Relaxed structures from a DFT study of interstitial H near the interface of amorphous HfO2 on amorphous InGaZn4O7

They can include metastable forms and reference structures, such as a clean host or a free molecule. Learned potentials proposed many of the starting structures, and made any amorphous part.

A periodic cell (Ga11HHf40In11O157Zn44, net moment 1 μB), relaxed in r2SCAN:
264
Lattice="11 0 0 0 11 0 0 0 26.5684" pbc="T T T"
O 4.38 8.598 0.134
H 9.99 1.866 0.457
O 10.936 7.117 0.549
O 2.926 6.475 0.657
In 1.497 2.53 0.799
O 9.666 9.48 0.844
O 6.751 8.976 0.918
Zn 0.167 10.663 0.87
Zn 7.321 7.11 1.111
O 6.133 5.568 1.29
O 10.379 1.73 1.376
Zn 5.818 1.786 1.435
O 1.28 4.467 1.478
Zn 2.852 8.367 1.454
O 1.818 9.946 1.522
O 5.091 10.971 1.516
In 7.966 10.511 1.618
Zn 4.395 6.021 1.975
Zn 3.268 0.049 2.205
Zn 10.15 7.914 2.179
O 7.638 1.434 2.391
O 2.422 1.821 2.52
O 5.256 3.288 2.496
Zn 5.516 9.143 2.515
O 8.786 4.175 2.623
Ga 9.137 2.416 2.697
Zn 6.8 4.4 2.716
O 8.396 7.268 2.771
O 4.213 7.817 2.873
Zn 1.461 5.205 3.217
O 3.433 5.447 3.615
O 0.09 6.514 3.636
O 7.026 9.945 3.576
In 3.709 3.245 3.788
Zn 1.006 1.91 3.867
O 10.248 9.16 3.874
O 3.967 10.624 4.032
In 9 5.722 4.111
O 10.07 1.857 4.245
Zn 5.795 0.265 4.365
O 1.731 3.595 4.484
Zn 8.2 8.697 4.46
O 7.041 4.9 4.612
Ga 3.607 7.062 4.619
O 2.179 8.371 4.57
Zn 10.168 10.923 4.675
Ga 0.394 7.958 4.758
O 5.036 2.084 5.015
O 1.249 0.293 5.133
Ga 2.734 10.035 5.195
Zn 6.384 3.369 5.51
O 8.262 7.202 5.666
O 5.053 7.406 5.7
O 10.037 4.965 5.833
Zn 1.032 4.747 5.947
Zn 9.576 3.082 6.104
Zn 6.509 6.156 6.112
O 8.925 10.413 6.064
O 2.385 6.127 6.27
O 6.02 10.857 6.363
O 0.084 7.943 6.565
Ga 1.182 1.339 6.696
O 7.818 2.404 6.65
Zn 5.376 9 6.743
Zn 4.685 1.315 6.757
Ga 7.706 0.502 6.913
O 0.437 2.992 6.898
O 5.342 4.511 6.882
O 3.304 9.494 6.899
In 9.457 6.591 7.326
O 2.865 1.135 7.411
Zn 10.204 9.577 7.363
Zn 3.702 5.309 7.486
Zn 1.995 7.682 7.556
O 0.079 0.311 7.741
O 7.623 5.541 7.962
O 6.357 8.358 8.345
In 6.568 3.681 8.442
O 5.244 2.026 8.494
Ga 2.682 10.464 8.484
O 7.717 0.285 8.731
Zn 0.639 3.886 8.713
O 10.685 5.572 8.72
O 9.41 8.405 8.748
O 3.494 6.909 8.85
O 1.463 9.103 8.841
O 2.601 4.152 8.877
Zn 3.331 2.371 9.21
Zn 4.643 8.367 9.443
Ga 0.246 0.933 9.476
Zn 5.767 0.549 9.609
In 6.74 6.476 9.609
O 4.213 10.263 9.604
O 2.053 0.788 9.842
O 10.678 2.61 9.823
In 7.72 9.358 9.795
O 5.348 4.904 10.037
In 10.95 8.948 10.315
Zn 8.287 1.373 10.416
O 7.374 3.131 10.419
In 3.287 5.519 10.448
O 10.105 10.888 10.406
Ga 10.29 5.921 10.46
O 8.438 6.134 10.877
O 6.053 8.013 10.86
O 4.079 2.115 11.044
O 6.924 0 11.091
O 0.555 7.112 11.069
Zn 5.581 3.364 11.372
O 8.945 8.872 11.505
In 3.341 10.999 11.532
Zn 8.418 4.283 11.64
O 10.418 4.567 11.73
Zn 10.769 2.644 11.784
O 1.595 9.807 11.932
O 2.283 4.605 12.081
O 3.717 6.889 12.116
Zn 2.075 7.964 12.166
O 9.086 1.613 12.299
Zn 9.405 10.636 12.254
Zn 2.743 2.682 12.396
Zn 8.302 7.39 12.542
Ga 5.172 7.96 12.567
O 4.718 9.752 12.599
Zn 6.39 10.79 12.937
O 1.019 1.837 12.983
Zn 0.576 5.46 13.063
O 5.146 4.02 13.175
O 6.548 7.037 13.421
O 3.709 0.956 13.464
O 8.185 4.119 13.571
Zn 3.492 5.146 13.604
Zn 1.051 10.879 13.686
O 6.542 1.622 13.786
O 1.388 7.136 13.775
Ga 8.271 2.285 13.861
O 9.546 6.678 13.885
O 10.212 9.988 13.885
Zn 6.484 5.098 13.976
Zn 10.745 8.136 14.319
O 7.162 9.595 14.288
O 2.955 3.227 14.401
O 10.94 4.285 14.641
Zn 4.082 10.275 14.6
Hf 4.805 2.248 14.674
O 4.517 8.221 14.735
O 2.184 9.748 14.892
Hf 1.142 2.708 14.988
O 9.313 1.538 15.183
Hf 9.283 5.268 15.336
O 3.108 5.773 15.436
Hf 2.577 7.731 15.413
Hf 8.742 10.335 15.371
Hf 6.507 7.851 15.523
O 0.973 0.877 15.62
O 7.262 5.902 15.615
O 4.763 0.697 16.02
O 5.109 3.776 16.041
O 8.467 8.354 16.116
O 8.202 3.771 16.237
O 0.64 7.96 16.154
O 7.533 0.471 16.543
O 10.237 10.014 16.638
O 1.843 3.326 16.823
Hf 1.302 10.282 16.866
O 5.37 6.558 17.019
O 5.873 9.099 17.014
Hf 3.397 4.647 17.109
O 9.814 6.028 17.126
Hf 8.739 2.072 17.211
O 2.894 8.768 17.195
Hf 6.601 4.716 17.37
Hf 10.089 8.034 17.456
Hf 5.842 0.065 17.658
O 1.94 0.692 18.096
O 10.251 3.518 18.072
Hf 4.464 7.919 18.188
O 10.148 1.035 18.304
O 7.241 2.846 18.321
O 2.973 6.217 18.334
Hf 0.909 2.305 18.515
O 4.887 4.261 18.504
O 7.681 5.808 18.748
O 0.327 9.374 18.651
O 8.749 8.649 18.926
O 7.487 0.255 19.006
O 4.726 9.872 18.97
O 5.099 1.481 19.214
Hf 9.563 5.105 19.188
O 2.305 3.782 19.254
O 0.278 6.812 19.336
Hf 9.357 10.593 19.559
O 5.625 7.407 19.831
Hf 4.19 3.224 20.089
Hf 1.841 5.656 20.094
Hf 7.196 1.964 20.285
Hf 7.652 7.668 20.293
O 8.625 3.621 20.384
Hf 1.062 8.752 20.38
O 0.603 1.986 20.52
O 2.742 7.556 20.635
O 2.389 10.295 20.553
Hf 4.352 10.954 20.56
O 8.965 1.101 20.847
O 10.917 4.65 20.763
O 8.965 6.384 20.948
O 5.904 3.378 21.123
O 10.868 10.328 21.054
O 3.319 1.655 21.162
O 3.592 5.004 21.197
O 8.345 9.501 21.297
O 6.16 0.503 21.434
Hf 9.978 2.722 21.576
Hf 4.687 7.354 21.667
Hf 1.568 0.705 21.806
O 4.704 9.426 21.901
O 10.939 7.952 22.065
O 6.701 7.969 22.16
O 1.401 5.909 22.315
Hf 10.211 5.867 22.468
O 5.768 5.857 22.632
O 7.903 2.519 22.716
Hf 6.601 10.023 22.712
Hf 9.885 9.841 22.848
O 1.751 3.254 22.945
O 10.837 1.135 22.968
Hf 6.563 4.042 22.973
O 1.621 9.684 22.972
Hf 2.979 4.677 23.147
O 10.302 3.895 23.236
O 3.566 7.229 23.359
O 8.288 5.464 23.452
Hf 1.531 7.672 23.452
O 4.641 3.467 23.619
O 8.294 10.868 23.578
O 2.392 0.975 23.728
O 8.829 8.246 23.779
Hf 7.094 7.054 24.087
O 5.759 0.593 24.232
Hf 0.565 2.473 24.455
O 10.954 6.697 24.485
O 6.056 8.877 24.508
Hf 7.769 1.484 24.676
O 10.787 9.654 24.746
Hf 4.086 1.853 24.814
Zn 9.143 4.127 24.922
O 2.447 5.657 24.867
Hf 1.869 10.407 24.932
O 7.195 3.557 24.992
O 5.583 6.088 25.233
O 9.559 2.051 25.273
O 2.159 8.398 25.259
O 2.413 2.894 25.543
Hf 3.902 7.14 25.478
Hf 9.825 8.076 25.635
O 0.006 4.082 25.745
O 3.674 10.99 25.714
O 8.164 6.984 25.91
O 0.885 0.853 26.015
Hf 5.559 10.159 26.074
O 7.28 0.388 26.347
Zn 5.898 4.383 26.269
O 5.095 2.582 26.353
Hf 1.081 5.649 26.409

A periodic cell (Ga11HHf40In11O157Zn44, charge -1), relaxed in r2SCAN:
264
Lattice="11 0 0 0 11 0 0 0 26.5684" pbc="T T T"
O 4.386 8.636 0.103
H 7.922 4.371 0.344
O 2.946 6.547 0.624
O 10.947 7.131 0.601
In 1.621 2.598 0.692
O 6.772 9.003 0.913
O 9.736 9.55 0.907
Zn 0.16 10.88 1.006
Zn 7.316 7.131 1.135
Zn 5.889 1.82 1.357
O 1.468 4.524 1.44
O 6.13 5.598 1.383
Zn 2.847 8.438 1.386
O 1.839 10.021 1.504
O 5.184 10.999 1.519
In 7.984 10.561 1.551
Zn 4.39 6.088 1.947
O 10.925 1.671 1.961
Zn 3.338 0.099 2.113
Zn 10.167 8 2.199
O 7.862 1.478 2.291
O 2.68 1.923 2.389
Zn 5.543 9.191 2.505
O 5.534 3.19 2.654
O 8.987 4.148 2.74
Zn 7.001 4.399 2.664
Ga 9.36 2.374 2.778
O 8.436 7.29 2.797
O 4.216 7.87 2.851
Zn 1.492 5.185 3.209
Zn 1.049 1.867 3.635
O 3.479 5.46 3.611
O 7.058 9.996 3.578
In 3.785 3.253 3.684
O 0.148 6.515 3.668
O 10.287 9.184 3.934
O 4.003 10.626 3.986
In 9.071 5.752 4.14
Zn 5.801 0.292 4.358
O 1.762 3.538 4.419
O 10.014 1.884 4.508
Zn 8.212 8.723 4.45
O 7.117 4.914 4.621
Ga 3.659 7.099 4.569
O 2.216 8.377 4.599
Zn 10.179 10.957 4.714
Ga 0.434 7.963 4.779
O 5.019 2.091 5.045
O 1.31 0.336 5.061
Ga 2.768 10.066 5.154
Zn 6.372 3.389 5.432
O 8.291 7.235 5.682
O 5.077 7.42 5.692
Zn 1.07 4.699 5.9
O 10.069 4.983 5.875
Zn 9.583 3.087 6.078
Zn 6.543 6.167 6.084
O 8.919 10.423 6.099
O 2.382 6.101 6.288
O 6.03 10.874 6.368
Ga 1.207 1.376 6.614
O 0.106 7.951 6.583
O 7.788 2.444 6.714
Zn 5.388 9.017 6.738
Zn 4.687 1.318 6.767
Ga 7.707 0.528 6.927
O 0.481 3.015 6.914
O 5.374 4.534 6.87
O 3.334 9.541 6.873
In 9.484 6.593 7.331
O 2.865 1.165 7.405
Zn 10.21 9.585 7.358
Zn 3.727 5.311 7.472
Zn 1.999 7.66 7.557
O 0.137 0.313 7.689
O 7.651 5.545 7.974
O 6.364 8.364 8.342
In 6.611 3.666 8.394
O 5.256 2.036 8.498
Ga 2.686 10.481 8.455
O 7.721 0.289 8.742
Zn 0.665 3.901 8.707
O 10.708 5.584 8.729
O 9.422 8.414 8.748
O 3.52 6.912 8.842
O 1.491 9.101 8.829
O 2.627 4.162 8.885
Zn 3.336 2.372 9.202
Ga 0.259 0.941 9.428
Zn 4.654 8.376 9.452
Zn 5.764 0.568 9.628
In 6.75 6.475 9.604
O 4.218 10.271 9.587
O 2.059 0.786 9.831
O 10.696 2.612 9.801
In 7.725 9.361 9.796
O 5.37 4.903 10.025
In 10.974 8.961 10.305
Zn 8.293 1.36 10.425
O 7.389 3.126 10.389
In 3.316 5.521 10.447
O 10.125 10.899 10.382
Ga 10.302 5.927 10.463
O 8.45 6.132 10.87
O 6.074 8.012 10.855
O 4.097 2.103 11.029
O 0.561 7.122 11.054
O 6.922 10.997 11.094
Zn 5.593 3.363 11.354
O 8.962 8.881 11.493
In 3.342 10.988 11.524
Zn 8.431 4.274 11.619
O 10.433 4.554 11.71
Zn 10.778 2.628 11.766
O 1.595 9.794 11.907
O 2.306 4.596 12.068
O 3.73 6.91 12.069
Zn 2.079 7.956 12.163
O 9.093 1.599 12.295
Zn 9.44 10.632 12.258
Zn 2.751 2.662 12.383
Zn 8.322 7.399 12.538
Ga 5.183 7.954 12.584
O 4.735 9.749 12.577
O 1.026 1.808 12.952
Zn 6.403 10.782 12.951
Zn 0.576 5.436 13.066
O 5.145 4.012 13.157
O 3.715 0.936 13.449
O 6.576 7.025 13.401
O 8.177 4.095 13.534
Zn 3.477 5.094 13.633
Zn 1.058 10.856 13.689
O 6.543 1.617 13.786
O 1.409 7.1 13.755
Ga 8.277 2.266 13.873
O 9.568 6.649 13.854
O 10.226 9.953 13.886
Zn 6.483 5.09 13.955
Zn 10.762 8.098 14.341
O 7.195 9.585 14.284
O 2.947 3.194 14.371
O 10.931 4.242 14.607
Zn 4.089 10.258 14.591
Hf 4.804 2.236 14.683
O 4.547 8.192 14.688
O 2.198 9.704 14.856
Hf 1.137 2.671 14.983
O 9.334 1.508 15.176
Hf 9.271 5.233 15.305
Hf 2.604 7.697 15.398
Hf 8.776 10.289 15.404
O 3.102 5.737 15.451
Hf 6.535 7.837 15.531
O 0.996 0.829 15.594
O 7.257 5.877 15.592
O 4.772 0.672 16.005
O 5.083 3.754 16.041
O 0.673 7.888 16.14
O 8.489 8.315 16.114
O 8.177 3.728 16.185
O 7.555 0.433 16.555
O 10.288 9.939 16.654
O 1.836 3.291 16.791
Hf 1.34 10.237 16.867
O 5.382 6.556 17.004
O 5.894 9.085 17.017
O 9.798 5.979 17.071
O 2.941 8.756 17.146
Hf 8.74 2.062 17.211
Hf 3.36 4.645 17.172
Hf 6.597 4.694 17.36
Hf 10.161 7.954 17.5
Hf 5.842 0.058 17.671
O 10.238 3.478 18.037
O 1.947 0.662 18.086
Hf 4.483 7.901 18.189
O 10.143 0.98 18.271
O 7.242 2.839 18.309
O 2.979 6.245 18.371
Hf 0.893 2.268 18.504
O 4.883 4.267 18.499
O 0.463 9.265 18.642
O 7.684 5.8 18.717
O 8.797 8.621 18.927
O 7.461 0.244 19.024
O 4.696 9.872 18.96
O 5.097 1.475 19.199
O 2.291 3.805 19.18
Hf 9.576 5.099 19.173
O 0.185 6.683 19.215
Hf 9.323 10.588 19.574
O 5.603 7.383 19.848
Hf 4.17 3.235 20.099
Hf 1.758 5.615 20.154
Hf 7.198 1.973 20.311
Hf 7.655 7.643 20.29
O 8.643 3.621 20.357
O 0.569 1.949 20.474
Hf 1.089 8.812 20.451
Hf 4.354 10.975 20.561
O 2.661 7.499 20.746
O 2.393 10.319 20.656
O 8.978 1.117 20.824
O 10.922 4.62 20.75
O 8.957 6.359 20.949
O 10.826 10.324 21.043
O 3.303 1.678 21.108
O 5.906 3.426 21.063
O 3.451 4.869 21.265
O 8.299 9.482 21.273
O 6.149 0.522 21.452
Hf 9.993 2.766 21.566
Hf 4.663 7.325 21.705
O 4.752 9.407 21.829
Hf 1.561 0.785 21.878
O 10.954 7.893 22.047
O 6.711 7.891 22.17
O 1.351 5.815 22.392
O 7.877 2.511 22.615
Hf 10.074 5.874 22.611
O 5.585 5.85 22.735
Hf 6.614 9.964 22.661
O 1.524 2.977 22.759
Hf 6.518 4.05 22.947
Hf 9.94 9.815 22.884
O 10.78 1.08 23.024
O 1.407 9.683 23.018
Hf 2.756 4.408 23.193
O 10.246 3.933 23.259
O 4.489 3.369 23.448
O 8.125 5.455 23.373
O 3.58 7.525 23.406
Hf 1.54 7.625 23.455
O 8.28 10.808 23.553
O 2.595 0.811 23.676
O 8.915 8.144 23.746
Hf 7.104 7.043 24.132
O 5.715 0.561 24.234
Hf 7.715 1.5 24.541
Hf 0.339 2.525 24.466
O 6.074 8.884 24.49
O 10.963 6.685 24.551
Hf 4.131 1.859 24.803
O 6.761 3.3 24.809
O 2.467 5.722 24.795
O 10.696 9.747 24.835
Hf 1.836 10.433 24.97
O 2.337 3.005 25.233
O 9.432 2.131 25.285
O 5.616 6.114 25.33
O 2.065 8.414 25.304
Hf 3.942 7.186 25.425
Hf 9.861 8.11 25.678
O 3.646 0.044 25.817
O 0.049 4.064 25.912
O 8.162 7.109 25.944
O 0.866 0.963 25.995
Hf 5.556 10.195 26.044
Zn 9.148 3.841 26.172
O 7.226 0.467 26.312
Zn 5.956 4.37 26.307
Hf 1.14 5.732 26.401
O 4.833 2.695 26.49

A periodic cell (Ga11HHf40In11O157Zn44, charge -1), relaxed in r2SCAN:
264
Lattice="11 0 0 0 11 0 0 0 26.5684" pbc="T T T"
O 4.396 8.654 0.062
O 10.982 7.079 0.538
O 3.023 6.399 0.621
O 9.746 9.46 0.839
In 1.638 2.481 0.889
O 6.756 8.974 0.875
Zn 7.333 7.1 1.082
Zn 0.157 10.787 1.067
O 6.273 5.518 1.257
Zn 5.589 2.031 1.431
Zn 2.879 8.299 1.383
O 1.906 9.93 1.365
O 5.221 0.103 1.501
O 1.337 4.452 1.487
In 7.976 10.488 1.556
H 7.149 2.566 1.701
O 0.03 1.583 2.016
Zn 4.409 5.678 1.989
Zn 3.357 10.983 2.145
Zn 10.174 7.901 2.169
O 4.922 3.679 2.421
O 2.716 1.788 2.543
Zn 6.939 4.13 2.509
Zn 5.516 9.079 2.455
O 9.023 4.048 2.684
O 8.425 7.2 2.743
O 4.258 7.7 2.732
Ga 9.526 2.345 2.873
O 8.552 0.805 2.969
Zn 1.396 5.162 3.254
O 6.936 9.799 3.582
O 3.3 5.492 3.741
O 0.065 6.51 3.665
Zn 1.077 1.702 3.764
In 3.64 3.26 3.893
O 10.199 9.148 3.893
O 4.035 10.412 3.955
In 9.012 5.633 4.089
Zn 8.151 8.538 4.34
Zn 5.785 0.142 4.382
Ga 3.667 7.161 4.446
Zn 9.647 10.99 4.434
O 1.653 3.497 4.49
O 7.027 4.796 4.453
O 10.185 1.935 4.644
O 2.177 8.34 4.601
Ga 0.368 7.979 4.765
O 5.055 2.037 4.961
O 1.419 0.288 5.118
Ga 2.777 10.011 5.187
Zn 6.4 3.333 5.459
O 8.188 7.112 5.639
O 5.021 7.409 5.653
O 9.988 4.944 5.879
Zn 6.451 6.098 5.937
Zn 0.978 4.647 5.971
O 8.843 10.452 6.104
Zn 9.584 3.042 6.159
O 5.985 10.864 6.385
O 2.199 6.011 6.513
Ga 1.15 1.334 6.616
O 0.006 7.947 6.561
Zn 4.642 1.299 6.735
O 7.752 2.441 6.736
Zn 5.364 8.978 6.745
O 5.354 4.532 6.829
O 3.376 9.562 6.895
Ga 7.648 0.529 6.953
O 0.448 2.972 7.018
In 9.425 6.561 7.305
Zn 10.139 9.595 7.291
O 2.84 1.187 7.427
Zn 3.698 5.293 7.478
O 0.144 0.249 7.725
Zn 1.852 7.537 7.668
O 7.649 5.497 8.018
O 6.348 8.354 8.346
In 6.583 3.668 8.407
Ga 2.666 10.461 8.449
O 5.244 2.035 8.467
O 10.7 5.611 8.734
O 9.382 8.421 8.733
O 7.692 0.292 8.761
Zn 0.668 3.92 8.755
O 2.626 4.139 8.941
O 3.538 6.888 8.885
O 1.509 9.044 8.857
Zn 3.312 2.34 9.187
Ga 0.243 0.943 9.434
Zn 4.628 8.381 9.447
Zn 5.74 0.578 9.625
In 6.731 6.477 9.595
O 4.205 10.272 9.596
O 2.038 0.755 9.842
O 10.679 2.61 9.826
In 7.698 9.362 9.797
O 5.374 4.885 10.033
In 10.932 8.957 10.27
Zn 8.283 1.357 10.436
O 7.38 3.114 10.408
O 10.107 10.899 10.39
In 3.329 5.501 10.464
Ga 10.271 5.937 10.465
O 8.424 6.136 10.886
O 6.052 8.008 10.858
O 4.09 2.091 11.023
O 6.898 0.003 11.1
O 0.516 7.14 11.084
Zn 5.592 3.342 11.358
O 8.932 8.884 11.496
In 3.33 10.985 11.52
Zn 8.415 4.276 11.623
O 10.417 4.566 11.718
Zn 10.77 2.638 11.777
O 1.589 9.8 11.929
O 2.289 4.598 12.08
O 3.715 6.89 12.118
Zn 2.059 7.957 12.159
O 9.09 1.602 12.307
Zn 9.427 10.63 12.251
Zn 2.756 2.671 12.382
Zn 8.301 7.4 12.539
Ga 5.171 7.957 12.572
O 4.714 9.746 12.59
Zn 6.384 10.789 12.946
O 1.028 1.828 12.961
Zn 0.576 5.454 13.055
O 5.145 4.016 13.154
O 6.551 7.037 13.418
O 3.721 0.951 13.45
O 8.179 4.111 13.55
Zn 3.487 5.133 13.607
Zn 1.056 10.865 13.677
O 6.546 1.626 13.787
O 1.396 7.122 13.775
Ga 8.277 2.28 13.873
O 9.55 6.674 13.869
O 10.216 9.975 13.884
Zn 6.479 5.095 13.965
Zn 10.752 8.123 14.326
O 7.173 9.598 14.284
O 2.954 3.215 14.385
O 10.937 4.272 14.615
Zn 4.084 10.273 14.595
Hf 4.807 2.248 14.672
O 4.527 8.22 14.728
O 2.192 9.731 14.874
Hf 1.138 2.694 14.971
O 9.333 1.538 15.187
Hf 9.279 5.257 15.314
O 3.117 5.764 15.429
Hf 2.591 7.722 15.414
Hf 8.755 10.324 15.38
Hf 6.519 7.854 15.528
O 0.989 0.858 15.59
O 7.264 5.897 15.599
O 4.765 0.7 16.015
O 5.106 3.778 16.031
O 8.477 8.348 16.112
O 8.195 3.758 16.213
O 0.657 7.951 16.151
O 7.538 0.474 16.532
O 10.257 9.998 16.64
O 1.839 3.313 16.794
Hf 1.318 10.279 16.857
O 5.391 6.586 17.01
O 5.884 9.117 17.011
Hf 3.389 4.639 17.113
O 9.815 6.021 17.086
Hf 8.737 2.075 17.223
O 2.912 8.788 17.179
Hf 6.611 4.729 17.366
Hf 10.123 8.016 17.475
Hf 5.849 0.085 17.66
O 10.257 3.518 18.044
O 1.952 0.698 18.077
Hf 4.477 7.939 18.185
O 10.168 1.035 18.287
O 7.25 2.882 18.325
O 2.973 6.241 18.295
Hf 0.914 2.307 18.504
O 4.894 4.288 18.489
O 0.367 9.37 18.649
O 7.7 5.833 18.724
O 8.762 8.675 18.906
O 7.505 0.31 18.996
O 4.732 9.896 18.969
O 5.089 1.504 19.194
O 2.323 3.812 19.192
Hf 9.589 5.123 19.163
O 0.242 6.793 19.241
Hf 9.364 10.614 19.566
O 5.639 7.427 19.818
Hf 4.194 3.247 20.078
Hf 1.832 5.682 20.059
Hf 7.224 2.01 20.314
Hf 7.669 7.687 20.274
O 8.665 3.652 20.363
Hf 1.101 8.82 20.393
O 0.643 2.011 20.507
O 2.756 7.582 20.591
O 2.408 10.347 20.584
Hf 4.37 10.994 20.56
O 10.96 4.673 20.718
O 8.997 1.139 20.833
O 8.984 6.408 20.927
O 10.888 10.375 21.049
O 5.908 3.44 21.082
O 3.351 1.694 21.194
O 3.559 4.999 21.172
O 8.356 9.533 21.269
O 6.173 0.545 21.426
Hf 10.023 2.762 21.563
Hf 4.697 7.391 21.66
Hf 1.587 0.757 21.859
O 4.732 9.459 21.88
O 10.974 7.997 22.029
O 6.724 7.995 22.137
O 1.408 5.945 22.283
Hf 10.218 5.915 22.47
O 7.864 2.558 22.64
O 5.756 5.898 22.598
Hf 6.64 10.04 22.681
O 10.834 1.164 22.949
O 1.712 3.216 22.934
Hf 6.544 4.089 22.95
Hf 9.918 9.89 22.857
O 1.626 9.727 23.014
Hf 2.916 4.662 23.112
O 10.294 3.964 23.188
O 8.275 5.507 23.436
O 3.583 7.314 23.353
Hf 1.548 7.708 23.455
O 8.302 10.918 23.532
O 4.612 3.502 23.57
O 2.364 0.981 23.794
O 8.861 8.293 23.759
Hf 7.13 7.115 24.083
O 5.741 0.652 24.245
O 10.954 6.734 24.43
Hf 0.517 2.471 24.524
O 6.12 8.958 24.477
Hf 7.763 1.521 24.648
O 10.785 9.699 24.744
Hf 4.051 1.899 24.782
O 2.439 5.688 24.811
O 7.171 3.577 24.938
Zn 9.129 4.173 24.888
Hf 1.855 10.424 25.042
O 9.542 2.117 25.119
O 5.623 6.151 25.207
O 2.13 8.39 25.289
Hf 3.917 7.148 25.464
O 2.361 2.945 25.561
Hf 9.882 8.103 25.644
O 10.958 4.144 25.712
O 3.681 0.068 25.763
O 8.206 7.035 25.888
Hf 5.579 10.233 26.05
O 0.832 0.886 26.051
Zn 5.944 4.436 26.227
O 7.351 0.392 26.311
O 4.982 2.718 26.303
Hf 1.122 5.6 26.415
